Relaxed structures from a DFT study of these cases:
- bis(acetylacetonato)dioxomolybdenum adsorbed on a full inhibitor layer of acetic acid (bound by AcOH → C2H3O* + O* + ½ H2; 3.9 per nm²) on bare Mo(110)
- the reaction MoO2(acac)2 → MoO(acac)2* + O* (MoO2(acac)2 = bis(acetylacetonato)dioxomolybdenum) at a full inhibitor layer of acetic acid (bound by AcOH → C2H3O* + O* + ½ H2; 3.9 per nm²) on bare Mo(110)
- the reaction MoO2(acac)2 → C10H13MoO6* + H* (by C-H scission; MoO2(acac)2 = bis(acetylacetonato)dioxomolybdenum) at a full inhibitor layer of acetic acid (bound by AcOH → C2H3O* + O* + ½ H2; 3.9 per nm²) on bare Mo(110)
- the reaction [O]* + MoO2(acac)2 → acac* + [O]MoO2(acac) (MoO2(acac)2 = bis(acetylacetonato)dioxomolybdenum) at a full inhibitor layer of acetic acid (bound by AcOH → C2H3O* + O* + ½ H2; 3.9 per nm²) on bare Mo(110)
- bis(acetylacetonato)dioxomolybdenum adsorbed on a full inhibitor layer of acetic acid (bound by AcOH → C2H3O* + O* + ½ H2; 3.9 per nm²), less one molecule per cell, on bare Mo(110)
- the reaction MoO2(acac)2 → C10H13MoO6* + H* (by C-H scission; MoO2(acac)2 = bis(acetylacetonato)dioxomolybdenum) at a full inhibitor layer of acetic acid (bound by AcOH → C2H3O* + O* + ½ H2; 3.9 per nm²), less one molecule per cell, on bare Mo(110)

They can include metastable forms and reference structures, such as a clean host or a free molecule. Learned potentials proposed many of the starting structures, and made any amorphous part.

A molecule (C10H14MoO6), relaxed in r2SCAN+rVV10:
31
C10H14MoO6
Mo -0.099 0.007 -2.066
O -0.086 -1.333 -3.098
O -0.211 1.359 -3.076
C -0.629 2.408 1.74
C -0.993 1.507 0.597
O -0.117 1.337 -0.288
C -2.278 0.924 0.55
C -2.73 0.159 -0.509
C -4.129 -0.364 -0.544
O -2.029 -0.163 -1.542
H -0.488 3.421 1.355
H 0.329 2.09 2.154
H -1.385 2.424 2.521
H -2.966 1.126 1.358
H -4.099 -1.454 -0.593
H -4.706 -0.051 0.322
H -4.619 -0.019 -1.457
C 0.789 -2.416 1.657
C 1.048 -1.515 0.485
O 0.091 -1.339 -0.311
C 2.322 -0.931 0.319
C 2.67 -0.158 -0.772
C 4.06 0.365 -0.939
O 1.873 0.173 -1.729
H 0.501 -3.401 1.286
H 1.651 -2.511 2.313
H -0.061 -2.028 2.22
H 3.085 -1.141 1.055
H 4.716 0.052 -0.13
H 4.462 0.019 -1.893
H 4.027 1.455 -0.986

A slab (C22H32Mo89O18), relaxed in r2SCAN+rVV10 with the first 44 atoms held:
161
Lattice="12.9631 0 0 -6.1003 11.8623 0 0 0 27.5" pbc="T T F"
Mo 6.482 0 6
Mo 9.15 0.539 6
Mo 11.819 1.078 6
Mo 1.525 1.618 6
Mo 4.194 2.157 6
Mo 6.863 2.696 6
Mo 9.532 3.235 6
Mo -0.762 3.774 6
Mo 1.906 4.314 6
Mo 4.575 4.853 6
Mo 7.244 5.392 6
Mo -3.05 5.931 6
Mo -0.381 6.47 6
Mo 2.288 7.01 6
Mo 4.957 7.549 6
Mo 7.625 8.088 6
Mo -2.669 8.627 6
Mo 0 9.166 6
Mo 2.669 9.706 6
Mo 5.338 10.245 6
Mo -4.957 10.784 6
Mo -2.288 11.323 6
Mo 0 0 8.223
Mo 2.669 0.539 8.223
Mo 5.338 1.078 8.223
Mo 8.007 1.618 8.223
Mo 10.676 2.157 8.223
Mo 0.381 2.696 8.223
Mo 3.05 3.235 8.223
Mo 5.719 3.774 8.223
Mo 8.388 4.314 8.223
Mo -1.906 4.853 8.223
Mo 0.763 5.392 8.223
Mo 3.431 5.931 8.223
Mo 6.1 6.47 8.223
Mo 8.769 7.01 8.223
Mo -1.525 7.549 8.223
Mo 1.144 8.088 8.223
Mo 3.813 8.627 8.223
Mo 6.482 9.166 8.223
Mo -3.813 9.706 8.223
Mo -1.144 10.245 8.223
Mo 1.525 10.784 8.223
Mo 4.194 11.323 8.223
Mo 1.531 1.624 10.444
Mo 6.885 2.707 10.43
Mo 9.903 5.93 10.441
Mo 2.313 7.014 10.403
Mo 0.017 9.167 10.397
Mo 5.315 10.256 10.43
Mo 0.39 11.847 10.422
Mo 9.154 0.56 10.473
Mo 11.822 1.071 10.468
Mo 4.196 2.169 10.466
Mo 9.524 3.242 10.488
Mo -0.764 3.757 10.457
Mo 1.914 4.321 10.452
Mo 4.622 4.875 10.464
Mo 7.257 5.417 10.5
Mo -0.379 6.48 10.455
Mo 4.965 7.562 10.498
Mo 7.637 8.11 10.462
Mo -2.648 8.656 10.511
Mo 2.684 9.712 10.458
Mo -4.945 10.795 10.467
Mo -2.287 11.335 10.505
Mo 0.785 5.444 12.537
Mo -0.03 0.159 12.558
Mo 5.35 1.157 12.639
Mo 3.093 3.27 12.588
Mo 5.768 3.755 12.64
Mo -1.523 7.618 12.635
Mo 1.224 8.093 12.628
Mo 3.897 8.61 12.639
Mo 6.537 9.251 12.639
Mo 1.471 10.757 12.616
Mo 2.672 0.608 12.704
Mo 7.966 1.586 12.687
Mo 10.641 2.233 12.705
Mo 0.278 2.802 12.689
Mo -1.845 4.948 12.654
Mo 3.388 5.948 12.696
Mo 8.855 7.09 12.693
Mo 4.194 11.304 12.718
Mo 8.451 4.29 12.752
Mo 6.109 6.524 12.829
Mo -3.865 9.828 12.803
Mo -1.135 10.284 12.759
O 8.69 0.036 13.843
O 9.094 2.744 13.933
O -0.256 4.37 13.878
O 4.271 4.435 13.878
O 1.804 6.561 13.872
O 4.924 9.8 13.861
O 6.823 4.897 13.976
O 4.445 7.101 14.005
O 11.421 0.637 14.144
O 7.394 7.765 14.087
O -0.251 8.609 14.116
C -0.537 1.581 14.223
O 9.506 5.588 14.163
C -2.326 6.42 14.223
C 0.638 9.679 14.239
C 4.177 1.526 14.345
O 2.935 2.046 14.292
C 7.846 9.074 14.341
O -3.493 11.195 14.406
C -2.407 10.397 14.469
Mo 5.36 5.623 15.29
C -0.11 1.832 15.636
C -1.727 6.378 15.597
H -0.707 6.76 15.583
H 0.854 2.337 15.665
H 6.299 9.643 15.693
C 7.389 9.557 15.685
C 1.084 9.89 15.654
H 1.87 10.644 15.682
H 5.373 0.513 15.82
C 4.523 1.187 15.756
H -1.516 8.996 15.849
C -2.267 9.774 15.83
H 7.373 1.606 15.852
H -1.712 5.34 15.943
H -5.137 10.528 15.907
H 0.885 4.767 15.979
H 1.471 8.947 16.049
H -0.853 2.461 16.14
O 3.52 5.115 16.079
H -3.223 9.356 16.144
H 3.645 0.745 16.234
H -0.034 0.882 16.175
O 5.992 3.869 16.244
O 7.126 6.336 16.227
H 4.754 2.124 16.268
H -2.315 6.968 16.3
H 0.26 10.217 16.294
H 7.649 8.836 16.462
O 4.995 7.242 16.556
H -1.999 10.544 16.56
C 7.124 3.519 16.733
C 2.609 5.73 16.729
H 4.138 9.794 16.684
C 7.409 2.054 16.85
C 1.363 4.939 16.95
C 7.929 5.792 17.043
C 3.936 7.728 17.069
C 8.073 4.419 17.206
C 2.737 7.032 17.198
H 8.399 1.885 17.267
H 1.62 3.964 17.366
H 9.029 7.611 17.374
H 6.659 1.558 17.467
H 0.664 5.453 17.608
C 4.067 9.137 17.557
H 1.909 7.489 17.72
H 8.913 4.041 17.77
C 8.708 6.726 17.921
H 4.993 9.252 18.123
H 3.215 9.443 18.162
H 9.565 6.237 18.381
H 8.034 7.064 18.714

A slab (C22H32Mo89O18), relaxed in r2SCAN+rVV10 with the first 44 atoms held:
161
Lattice="12.9631 0 0 -6.1003 11.8623 0 0 0 27.5" pbc="T T F"
Mo 6.482 0 6
Mo 9.15 0.539 6
Mo 11.819 1.078 6
Mo 1.525 1.618 6
Mo 4.194 2.157 6
Mo 6.863 2.696 6
Mo 9.532 3.235 6
Mo -0.762 3.774 6
Mo 1.906 4.314 6
Mo 4.575 4.853 6
Mo 7.244 5.392 6
Mo -3.05 5.931 6
Mo -0.381 6.47 6
Mo 2.288 7.01 6
Mo 4.957 7.549 6
Mo 7.625 8.088 6
Mo -2.669 8.627 6
Mo 0 9.166 6
Mo 2.669 9.706 6
Mo 5.338 10.245 6
Mo -4.957 10.784 6
Mo -2.288 11.323 6
Mo 0 0 8.223
Mo 2.669 0.539 8.223
Mo 5.338 1.078 8.223
Mo 8.007 1.618 8.223
Mo 10.676 2.157 8.223
Mo 0.381 2.696 8.223
Mo 3.05 3.235 8.223
Mo 5.719 3.774 8.223
Mo 8.388 4.314 8.223
Mo -1.906 4.853 8.223
Mo 0.763 5.392 8.223
Mo 3.431 5.931 8.223
Mo 6.1 6.47 8.223
Mo 8.769 7.01 8.223
Mo -1.525 7.549 8.223
Mo 1.144 8.088 8.223
Mo 3.813 8.627 8.223
Mo 6.482 9.166 8.223
Mo -3.813 9.706 8.223
Mo -1.144 10.245 8.223
Mo 1.525 10.784 8.223
Mo 4.194 11.323 8.223
Mo 6.871 2.713 10.434
Mo 2.312 7.019 10.402
Mo 0.01 9.166 10.397
Mo 2.67 9.722 10.444
Mo 5.299 10.288 10.402
Mo -4.944 10.796 10.443
Mo 0.38 11.844 10.42
Mo 9.138 0.571 10.471
Mo 11.822 1.081 10.461
Mo 1.537 1.624 10.452
Mo 4.187 2.163 10.474
Mo 9.524 3.244 10.486
Mo -0.753 3.763 10.455
Mo 1.92 4.321 10.465
Mo 4.606 4.876 10.472
Mo 7.258 5.419 10.513
Mo 9.903 5.924 10.466
Mo -0.371 6.476 10.464
Mo 4.969 7.575 10.477
Mo 7.64 8.099 10.466
Mo -2.639 8.644 10.505
Mo -2.295 11.326 10.509
Mo -0.017 0.149 12.559
Mo 5.339 1.141 12.631
Mo 3.087 3.223 12.648
Mo 0.82 5.44 12.556
Mo -1.489 7.567 12.63
Mo 1.247 8.076 12.625
Mo 3.912 8.605 12.605
Mo 6.476 9.317 12.622
Mo 1.459 10.744 12.613
Mo 2.661 0.583 12.709
Mo 7.939 1.584 12.682
Mo 10.632 2.238 12.689
Mo 0.278 2.797 12.688
Mo 5.706 3.768 12.658
Mo -1.833 4.941 12.671
Mo 3.445 5.911 12.729
Mo -3.925 9.742 12.709
Mo 4.173 11.334 12.693
Mo 8.432 4.303 12.751
Mo 6.215 6.572 12.77
Mo 8.871 7.126 12.783
Mo -1.173 10.262 12.758
O 8.669 0.029 13.836
O 4.538 7.161 13.849
O 9.091 2.729 13.905
O -0.244 4.371 13.877
O 1.861 6.579 13.879
O 4.894 9.829 13.857
O 4.208 4.392 14.004
O 6.791 4.875 14.009
O 11.451 0.611 14.138
O -0.293 8.605 14.111
C -0.556 1.598 14.223
O 9.626 5.375 14.177
C 0.647 9.63 14.227
C -2.399 6.416 14.257
O 7.491 7.251 14.333
C 7.586 8.64 14.282
O -3.617 11.084 14.349
C 4.228 1.411 14.389
O 3 1.948 14.366
C -2.503 10.327 14.425
C -0.154 1.871 15.641
Mo 5.663 4.623 15.605
C 1.117 9.785 15.644
H 5.494 0.308 15.724
H 0.686 2.564 15.684
C -1.85 6.431 15.656
C 7.41 9.196 15.668
H 2.082 10.292 15.664
H 7.632 10.259 15.719
C 4.616 0.949 15.757
H 8.487 0.955 15.753
O 6.821 2.935 15.839
H -1.056 7.163 15.774
H -2.891 8.711 15.765
C -2.387 9.676 15.778
H -1.445 5.436 15.869
H 6.358 9.039 15.936
H 0.127 0.934 16.133
O 4.589 6.113 16.115
H 1.21 8.798 16.104
H -1.357 9.496 16.068
H 3.771 0.418 16.2
H -1.002 2.309 16.18
H 3.49 8.319 16.221
H 0.418 10.377 16.243
H 4.821 1.814 16.386
H -2.653 6.631 16.372
H 8.019 8.652 16.397
H -2.877 10.298 16.529
C 7.725 2.693 16.719
C 8.22 1.288 16.758
O 6.922 5.467 16.958
H 7.408 0.642 17.105
O 4.761 3.766 17.188
C 3.988 6.505 17.188
C 3.675 7.959 17.232
H 9.072 1.174 17.426
C 8.252 3.631 17.609
H 4.544 8.504 17.616
C 7.857 4.963 17.67
H 2.824 8.172 17.879
C 4.043 4.259 18.143
H 8.743 6.85 18.108
C 3.68 5.603 18.202
H 9.046 3.304 18.266
C 8.504 5.919 18.625
H 2.954 2.531 18.741
H 9.404 5.506 19.076
H 3.11 5.955 19.05
C 3.621 3.275 19.186
H 7.791 6.17 19.415
H 4.494 2.737 19.564
H 3.105 3.758 20.014

A slab (C12H18Mo88O12), relaxed in r2SCAN+rVV10 with the first 44 atoms held:
130
Lattice="12.9631 0 0 -6.1003 11.8623 0 0 0 25" pbc="T T F"
Mo 6.482 0 6
Mo 9.15 0.539 6
Mo 11.819 1.078 6
Mo 1.525 1.618 6
Mo 4.194 2.157 6
Mo 6.863 2.696 6
Mo 9.532 3.235 6
Mo -0.762 3.774 6
Mo 1.906 4.314 6
Mo 4.575 4.853 6
Mo 7.244 5.392 6
Mo -3.05 5.931 6
Mo -0.381 6.47 6
Mo 2.288 7.01 6
Mo 4.957 7.549 6
Mo 7.625 8.088 6
Mo -2.669 8.627 6
Mo 0 9.166 6
Mo 2.669 9.706 6
Mo 5.338 10.245 6
Mo -4.957 10.784 6
Mo -2.288 11.323 6
Mo 0 0 8.223
Mo 2.669 0.539 8.223
Mo 5.338 1.078 8.223
Mo 8.007 1.618 8.223
Mo 10.676 2.157 8.223
Mo 0.381 2.696 8.223
Mo 3.05 3.235 8.223
Mo 5.719 3.774 8.223
Mo 8.388 4.314 8.223
Mo -1.906 4.853 8.223
Mo 0.763 5.392 8.223
Mo 3.431 5.931 8.223
Mo 6.1 6.47 8.223
Mo 8.769 7.01 8.223
Mo -1.525 7.549 8.223
Mo 1.144 8.088 8.223
Mo 3.813 8.627 8.223
Mo 6.482 9.166 8.223
Mo -3.813 9.706 8.223
Mo -1.144 10.245 8.223
Mo 1.525 10.784 8.223
Mo 4.194 11.323 8.223
Mo 6.855 2.712 10.443
Mo 1.898 4.323 10.438
Mo 4.608 4.867 10.439
Mo 2.317 7.007 10.422
Mo 0.018 9.166 10.398
Mo 5.302 10.282 10.411
Mo -4.938 10.774 10.45
Mo 0.374 11.839 10.433
Mo 9.134 0.565 10.472
Mo 11.825 1.081 10.466
Mo 1.537 1.622 10.455
Mo 4.183 2.171 10.459
Mo 9.519 3.253 10.506
Mo -0.757 3.768 10.457
Mo 7.267 5.425 10.467
Mo 9.905 5.931 10.457
Mo -0.383 6.482 10.467
Mo 4.98 7.567 10.501
Mo 7.634 8.091 10.475
Mo -2.649 8.647 10.513
Mo 2.678 9.716 10.453
Mo -2.3 11.331 10.508
Mo 0.024 0.112 12.549
Mo 5.422 1.103 12.646
Mo 3.101 3.276 12.605
Mo 5.736 3.808 12.59
Mo 0.802 5.428 12.552
Mo -1.511 7.564 12.64
Mo 1.204 8.087 12.616
Mo 3.888 8.629 12.632
Mo 1.469 10.723 12.626
Mo 2.678 0.59 12.673
Mo 7.954 1.55 12.696
Mo 10.68 2.19 12.673
Mo 0.265 2.808 12.716
Mo 8.43 4.235 12.656
Mo -1.81 4.931 12.685
Mo 3.405 5.921 12.666
Mo 6.092 6.432 12.742
Mo 6.503 9.288 12.673
Mo -3.914 9.74 12.724
Mo 4.183 11.317 12.724
Mo 8.778 7.089 12.765
Mo -1.191 10.302 12.777
O 1.852 6.57 13.846
O 8.687 0.01 13.856
O 9.107 2.723 13.867
O -0.255 4.376 13.912
O 4.512 7.095 13.854
O 4.904 9.814 13.879
C 4.653 2.435 14.141
O 9.58 5.379 14.096
O -0.325 8.626 14.149
O 11.521 0.57 14.155
C -0.492 1.555 14.234
O 3.325 1.971 14.232
C -2.533 6.491 14.232
C 0.66 9.601 14.242
O 7.376 7.061 14.317
C 7.521 8.448 14.301
O -3.671 11.171 14.332
C -2.413 10.706 14.443
H 6.015 3.665 15.29
C 5.123 3.043 15.436
C -0.021 1.787 15.636
C 1.217 9.748 15.632
H 2.268 10.031 15.582
H 0.809 2.494 15.659
C -2.186 6.674 15.677
C 7.614 8.973 15.702
H 7.759 10.051 15.723
H -1.608 7.58 15.835
H 4.337 3.657 15.883
C -2.053 10.525 15.89
H -1.593 5.817 16.015
H -1.264 9.798 16.042
H 0.306 0.84 16.078
H 5.407 2.253 16.142
H -0.844 2.187 16.237
H 6.667 8.736 16.198
H 1.123 8.802 16.173
H 0.704 10.533 16.193
H -3.103 6.705 16.272
H 8.416 8.483 16.263
H -1.719 11.49 16.289
H -2.94 10.229 16.454

A slab (C22H32Mo89O18, net moment 2.7 μB), relaxed in r2SCAN+rVV10 with the first 44 atoms held:
161
Lattice="12.9631 0 0 -6.1003 11.8623 0 0 0 27.5" pbc="T T F"
Mo 6.482 0 6
Mo 9.15 0.539 6
Mo 11.819 1.078 6
Mo 1.525 1.618 6
Mo 4.194 2.157 6
Mo 6.863 2.696 6
Mo 9.532 3.235 6
Mo -0.762 3.774 6
Mo 1.906 4.314 6
Mo 4.575 4.853 6
Mo 7.244 5.392 6
Mo -3.05 5.931 6
Mo -0.381 6.47 6
Mo 2.288 7.01 6
Mo 4.957 7.549 6
Mo 7.625 8.088 6
Mo -2.669 8.627 6
Mo 0 9.166 6
Mo 2.669 9.706 6
Mo 5.338 10.245 6
Mo -4.957 10.784 6
Mo -2.288 11.323 6
Mo 0 0 8.223
Mo 2.669 0.539 8.223
Mo 5.338 1.078 8.223
Mo 8.007 1.618 8.223
Mo 10.676 2.157 8.223
Mo 0.381 2.696 8.223
Mo 3.05 3.235 8.223
Mo 5.719 3.774 8.223
Mo 8.388 4.314 8.223
Mo -1.906 4.853 8.223
Mo 0.763 5.392 8.223
Mo 3.431 5.931 8.223
Mo 6.1 6.47 8.223
Mo 8.769 7.01 8.223
Mo -1.525 7.549 8.223
Mo 1.144 8.088 8.223
Mo 3.813 8.627 8.223
Mo 6.482 9.166 8.223
Mo -3.813 9.706 8.223
Mo -1.144 10.245 8.223
Mo 1.525 10.784 8.223
Mo 4.194 11.323 8.223
Mo 6.871 2.715 10.437
Mo 2.314 7.016 10.402
Mo 0.012 9.165 10.396
Mo 2.669 9.721 10.445
Mo 5.299 10.287 10.402
Mo -4.943 10.797 10.443
Mo 0.379 11.845 10.422
Mo 9.139 0.572 10.472
Mo 11.821 1.081 10.462
Mo 1.536 1.625 10.451
Mo 4.184 2.162 10.475
Mo 9.523 3.245 10.488
Mo -0.754 3.763 10.454
Mo 1.92 4.318 10.464
Mo 4.61 4.876 10.48
Mo 7.26 5.422 10.516
Mo 9.902 5.925 10.465
Mo -0.371 6.474 10.462
Mo 4.97 7.577 10.473
Mo 7.641 8.103 10.465
Mo -2.639 8.644 10.504
Mo -2.294 11.327 10.51
Mo -0.016 0.147 12.561
Mo 5.337 1.141 12.637
Mo 0.818 5.44 12.554
Mo -1.491 7.568 12.627
Mo 1.247 8.076 12.623
Mo 3.913 8.61 12.599
Mo 6.477 9.316 12.628
Mo 1.455 10.746 12.612
Mo 2.659 0.583 12.71
Mo 7.934 1.59 12.682
Mo 10.628 2.243 12.694
Mo 0.278 2.797 12.684
Mo 3.089 3.224 12.652
Mo 5.708 3.775 12.657
Mo -1.838 4.938 12.669
Mo 3.438 5.911 12.726
Mo -3.923 9.743 12.702
Mo 4.174 11.334 12.69
Mo 8.421 4.303 12.756
Mo 6.211 6.57 12.762
Mo 8.866 7.129 12.784
Mo -1.173 10.259 12.757
O 8.67 0.028 13.829
O 4.538 7.15 13.829
O 9.084 2.731 13.91
O -0.246 4.37 13.873
O 1.857 6.579 13.878
O 4.889 9.828 13.858
O 4.212 4.391 13.993
O 6.773 4.899 13.968
O 11.452 0.608 14.138
O -0.293 8.603 14.105
C -0.56 1.6 14.22
O 9.629 5.38 14.175
C 0.651 9.623 14.223
C -2.392 6.416 14.255
O 7.49 7.234 14.337
C 7.569 8.62 14.286
O -3.617 11.075 14.348
C 4.221 1.404 14.394
O 2.993 1.946 14.362
C -2.503 10.318 14.423
C -0.158 1.882 15.636
C 1.133 9.761 15.637
H 8.484 0.846 15.731
H 0.667 2.593 15.671
Mo 5.649 4.585 15.71
C -1.835 6.427 15.65
C 7.409 9.178 15.672
H 7.625 10.242 15.72
H 2.081 10.297 15.657
H 5.493 0.34 15.76
C 4.59 0.945 15.768
H -1.032 7.15 15.761
H -2.89 8.696 15.756
C -2.387 9.661 15.773
O 6.797 2.86 15.925
H -1.44 5.428 15.864
H 6.363 9.01 15.954
H 0.146 0.952 16.129
H 1.265 8.765 16.068
H -1.358 9.481 16.062
H 3.752 0.381 16.182
H -1.012 2.305 16.179
O 4.754 6.361 16.154
H 3.77 8.675 16.292
H 0.423 10.315 16.26
H 4.738 1.81 16.414
H -2.629 6.638 16.371
H 8.031 8.638 16.393
H -2.878 10.279 16.527
C 8.284 1.226 16.735
C 7.817 2.641 16.664
C 3.873 6.677 17.007
O 4.364 3.836 17.109
O 6.952 5.378 17.053
H 7.484 0.614 17.162
C 3.735 8.147 17.246
H 9.176 1.123 17.35
C 8.473 3.612 17.433
C 8.01 4.908 17.6
C 3.38 4.383 17.731
C 3.107 5.745 17.728
H 2.07 2.718 17.825
H 2.832 8.4 17.797
H 4.602 8.476 17.827
H 9.354 3.31 17.981
H 8.74 6.851 18.08
H 2.303 6.11 18.352
C 2.536 3.427 18.516
C 8.701 5.858 18.53
H 9.705 5.523 18.784
H 1.761 3.934 19.085
H 3.168 2.846 19.19
H 8.116 5.945 19.45

A slab (C22H32Mo89O18), relaxed in r2SCAN+rVV10 with the first 44 atoms held:
161
Lattice="12.9631 0 0 -6.1003 11.8623 0 0 0 27.5" pbc="T T F"
Mo 6.482 0 6
Mo 9.15 0.539 6
Mo 11.819 1.078 6
Mo 1.525 1.618 6
Mo 4.194 2.157 6
Mo 6.863 2.696 6
Mo 9.532 3.235 6
Mo -0.762 3.774 6
Mo 1.906 4.314 6
Mo 4.575 4.853 6
Mo 7.244 5.392 6
Mo -3.05 5.931 6
Mo -0.381 6.47 6
Mo 2.288 7.01 6
Mo 4.957 7.549 6
Mo 7.625 8.088 6
Mo -2.669 8.627 6
Mo 0 9.166 6
Mo 2.669 9.706 6
Mo 5.338 10.245 6
Mo -4.957 10.784 6
Mo -2.288 11.323 6
Mo 0 0 8.223
Mo 2.669 0.539 8.223
Mo 5.338 1.078 8.223
Mo 8.007 1.618 8.223
Mo 10.676 2.157 8.223
Mo 0.381 2.696 8.223
Mo 3.05 3.235 8.223
Mo 5.719 3.774 8.223
Mo 8.388 4.314 8.223
Mo -1.906 4.853 8.223
Mo 0.763 5.392 8.223
Mo 3.431 5.931 8.223
Mo 6.1 6.47 8.223
Mo 8.769 7.01 8.223
Mo -1.525 7.549 8.223
Mo 1.144 8.088 8.223
Mo 3.813 8.627 8.223
Mo 6.482 9.166 8.223
Mo -3.813 9.706 8.223
Mo -1.144 10.245 8.223
Mo 1.525 10.784 8.223
Mo 4.194 11.323 8.223
Mo 6.833 2.706 10.437
Mo 7.252 5.405 10.434
Mo 9.903 5.906 10.42
Mo 7.655 8.074 10.419
Mo 0.022 9.153 10.379
Mo 5.349 10.27 10.435
Mo -4.918 10.78 10.44
Mo 0.381 11.819 10.41
Mo 9.138 0.571 10.503
Mo 11.806 1.064 10.498
Mo 1.534 1.629 10.482
Mo 4.173 2.157 10.461
Mo 9.505 3.255 10.497
Mo -0.764 3.738 10.464
Mo 1.904 4.329 10.472
Mo 4.571 4.851 10.472
Mo -0.371 6.46 10.47
Mo 2.335 7.036 10.451
Mo 4.99 7.546 10.486
Mo -2.634 8.625 10.498
Mo 2.712 9.733 10.471
Mo -2.308 11.336 10.47
Mo 5.363 1.064 12.573
Mo 5.711 3.804 12.587
Mo 8.377 4.275 12.65
Mo 0.761 5.422 12.572
Mo -1.52 7.553 12.612
Mo 1.239 8.105 12.611
Mo 4.045 8.777 12.619
Mo 6.739 9.134 12.602
Mo 1.411 10.721 12.649
Mo 6.827 11.844 12.61
Mo 2.655 0.62 12.744
Mo 7.901 1.585 12.668
Mo 0.283 2.727 12.672
Mo -1.861 4.925 12.654
Mo 6.074 6.455 12.678
Mo 8.845 7.056 12.731
Mo -3.872 9.798 12.714
Mo -1.149 10.276 12.714
Mo 10.656 2.213 12.777
Mo 3.033 3.349 12.79
Mo 3.41 5.933 12.754
Mo 4.055 11.451 12.843
H 2.511 9.133 13.6
O 5.419 10.239 13.681
O -0.299 4.295 13.844
O 1.762 6.638 13.829
O 4.572 7.166 13.812
O 8.541 0.055 13.903
O 8.995 2.799 13.85
C 4.666 2.301 14.08
O 9.462 5.437 14.129
O -0.481 8.566 14.132
C 12.261 1.252 14.2
C -2.485 6.398 14.229
O 7.219 7.571 14.153
O 3.312 1.992 14.317
C 8.199 8.558 14.294
C 0.407 9.595 14.263
C -2.113 11.188 14.322
O 10.918 0.938 14.386
O -3.483 11.115 14.356
O 3.194 4.693 14.516
H 5.828 3.94 14.955
C 5.42 2.931 15.215
H 0.936 2.15 15.321
C -0.071 1.753 15.474
H 6.284 2.326 15.5
C -2.052 6.528 15.657
C -4.511 8.825 15.748
C 0.89 9.686 15.679
C -1.605 11.612 15.67
H -0.542 11.837 15.67
H -1.508 7.452 15.833
H 1.481 10.586 15.844
H -0.685 2.527 15.945
H -1.373 5.702 15.895
H 1.504 8.805 15.893
H -3.499 9.182 15.92
H 3.934 0.619 16.013
H 3.483 9.721 15.953
H 4.778 3.111 16.073
O 3.305 7.159 16.147
H 7.755 9.592 16.101
H 0.013 0.902 16.162
Mo 2.72 5.374 16.213
O 1.03 5.471 16.211
H -2.921 6.467 16.316
H 8.274 7.912 16.32
H 0.048 9.666 16.372
H -1.797 10.8 16.381
C 4.286 9.236 16.483
C 4.32 7.895 16.664
H 5.116 9.841 16.819
O 2.577 3.466 16.93
O 4.566 5.025 17.073
H 2.021 1.062 17.327
C 5.406 7.216 17.31
H 7.175 4.563 17.354
C 5.493 5.871 17.462
H 6.21 7.839 17.677
C 2.395 3.012 18.116
C 6.687 5.215 18.086
C 2.436 1.518 18.224
H 3.481 1.204 18.298
O 2.436 5.933 18.304
H 7.412 5.945 18.443
H 6.372 4.581 18.919
H 1.91 1.163 19.108
C 2.21 3.778 19.255
C 2.238 5.186 19.295
H 2.049 3.252 20.184
H 1.129 6.513 20.524
C 2.022 5.89 20.604
H 2.863 6.56 20.789
H 1.909 5.2 21.437
